Relaxed structures from a DFT study of Zr on Ru's site in Ru (P63/mmc)

They can include metastable forms and reference structures, such as a clean host or a free molecule. Learned potentials proposed many of the starting structures, and made any amorphous part.

A periodic cell (Ru95Zr), relaxed in PBEsol:
96
Lattice="10.764 0 0 -5.382 9.3219 0 0 0 12.7418" pbc="T T T"
Ru 5.386 1.544 1.057
Zr 0.004 1.555 1.056
Ru 2.753 1.558 1.057
Ru 8.018 1.558 1.057
Ru -1.374 3.934 1.057
Ru 1.381 3.934 1.057
Ru 4.036 3.883 1.057
Ru 6.735 3.883 1.057
Ru -2.678 6.221 1.056
Ru 0.004 6.213 1.057
Ru 2.685 6.221 1.057
Ru 5.386 6.22 1.057
Ru -4.007 8.494 1.057
Ru -1.344 8.548 1.056
Ru 1.352 8.548 1.057
Ru 4.014 8.494 1.057
Ru 1.378 0.761 3.227
Ru 4.041 0.78 3.191
Ru 6.73 0.78 3.191
Ru 9.393 0.761 3.228
Ru 0.003 3.142 3.228
Ru 2.69 3.106 3.181
Ru 5.386 3.11 3.18
Ru 8.081 3.106 3.181
Ru -1.345 5.439 3.191
Ru 1.352 5.439 3.191
Ru 4.041 5.438 3.18
Ru 6.73 5.438 3.181
Ru -2.689 7.767 3.191
Ru 0.003 7.77 3.184
Ru 2.696 7.767 3.191
Ru 5.385 7.775 3.181
Ru 0.004 1.555 5.297
Ru 2.703 1.561 5.317
Ru 5.386 1.556 5.309
Ru 8.068 1.561 5.316
Ru -1.351 3.889 5.316
Ru 1.358 3.889 5.316
Ru 4.04 3.885 5.301
Ru 6.732 3.885 5.301
Ru -2.689 6.215 5.309
Ru 0.004 6.218 5.305
Ru 2.696 6.215 5.309
Ru 5.386 6.217 5.301
Ru -4.034 8.536 5.316
Ru -1.34 8.545 5.305
Ru 1.347 8.545 5.305
Ru 4.041 8.536 5.316
Ru 1.347 0.779 7.427
Ru 4.044 0.778 7.428
Ru 6.727 0.778 7.428
Ru 9.424 0.779 7.428
Ru 0.004 3.106 7.428
Ru 2.696 3.11 7.428
Ru 5.386 3.111 7.428
Ru 8.075 3.11 7.428
Ru -1.344 5.443 7.427
Ru 1.351 5.443 7.428
Ru 4.042 5.438 7.427
Ru 6.729 5.438 7.428
Ru -2.685 7.766 7.428
Ru 0.004 7.769 7.427
Ru 2.692 7.766 7.428
Ru 5.386 7.767 7.428
Ru 2.703 1.561 9.539
Ru 5.386 1.556 9.546
Ru 8.068 1.561 9.539
Ru -1.351 3.89 9.539
Ru 1.358 3.889 9.539
Ru -2.689 6.215 9.546
Ru 2.696 6.215 9.546
Ru -4.034 8.536 9.539
Ru -1.34 8.545 9.55
Ru 4.041 8.536 9.539
Ru 0.004 1.555 9.558
Ru 4.04 3.885 9.555
Ru 6.732 3.885 9.554
Ru 0.003 6.218 9.55
Ru 5.386 6.217 9.554
Ru 1.347 8.545 9.55
Ru 1.378 0.761 11.627
Ru 9.393 0.761 11.628
Ru 0.004 3.142 11.628
Ru 4.041 0.78 11.665
Ru 6.73 0.781 11.664
Ru 2.69 3.106 11.675
Ru 5.386 3.11 11.675
Ru 8.081 3.106 11.675
Ru -1.345 5.439 11.664
Ru 1.352 5.439 11.665
Ru 4.041 5.438 11.675
Ru 6.73 5.438 11.675
Ru -2.689 7.767 11.664
Ru 0.004 7.77 11.672
Ru 2.696 7.767 11.664
Ru 5.385 7.775 11.675
